Relaxed surfaces of AlCl3 (C2/m)

Miller indices refer to the conventional cell with roughly a = 12.1 Å, b = 7.2 Å, c = 7.0 Å, beta = 128.5°. A slab's termination, or an adsorbate's site, needn't be the most stable one. Unless it was free, the lattice is the bulk crystal's, which may come from another functional.

A (110) slab (6 Al and 18 Cl atoms), relaxed in r2SCAN+rVV10:
24
Lattice="6.8235 0 0 -3.2582 5.9585 0 0 0 28.5043" pbc="T T F"
Cl 1.858 2.056 6.896
Cl -0.686 4.456 7.392
Cl 2.692 5.464 7.784
Al 1.426 3.81 7.92
Al -1.26 4.199 9.555
Cl 4.238 2.592 9.773
Cl 0.817 3.461 10.051
Cl 1.642 0.053 10.496
Cl 1.889 5.951 12.436
Cl 2.62 2.472 12.949
Cl -0.804 3.422 13.22
Al 4.724 1.786 13.389
Al 2.089 2.156 15.115
Cl 0.793 0.519 15.285
Cl 4.193 1.469 15.555
Cl 1.665 3.949 16.068
Cl -1.653 3.889 18.008
Cl 5.995 0.481 18.453
Cl 2.575 1.349 18.732
Al -2.009 5.701 18.949
Al 5.386 0.132 20.584
Cl 0.862 4.436 20.721
Cl -2.583 5.444 21.113
Cl 4.954 1.886 21.608

A (111) slab (8 Al and 24 Cl atoms), relaxed in r2SCAN+rVV10:
32
Lattice="6.8235 0 0 0.233 9.6765 0 0 0 29.3156" pbc="T T F"
Cl 2.059 9.309 6.954
Cl 6.097 1.294 8.747
Al 1.389 0.469 8.8
Cl 4.426 8.086 9.636
Cl 2.643 1.893 9.67
Cl 5.409 4.438 10.339
Cl 1.01 8.605 10.323
Al 5.765 9.518 10.372
Al 4.932 5.361 12.134
Cl 2.801 6.11 12.11
Cl 5.195 0.792 12.183
Cl 6.188 6.828 12.939
Cl 0.996 3.226 13.053
Cl 4.415 3.881 13.75
Al 2.309 4.68 13.788
Cl 2.111 9.245 13.755
Al 1.478 0.568 15.527
Cl 6.195 1.367 15.566
Cl 1.91 5.68 15.561
Cl 2.792 2.022 16.263
Cl 4.656 8.096 16.376
Cl 5.416 4.456 17.133
Cl 1.219 8.814 17.205
Al 5.912 9.563 17.182
Al 5.078 5.406 18.943
Cl 5.202 0.81 18.977
Cl 3.01 6.319 18.993
Cl 1.144 3.355 19.646
Cl 6.418 6.839 19.68
Al 2.398 4.78 20.516
Cl 4.514 3.954 20.568
Cl 1.961 5.616 22.361
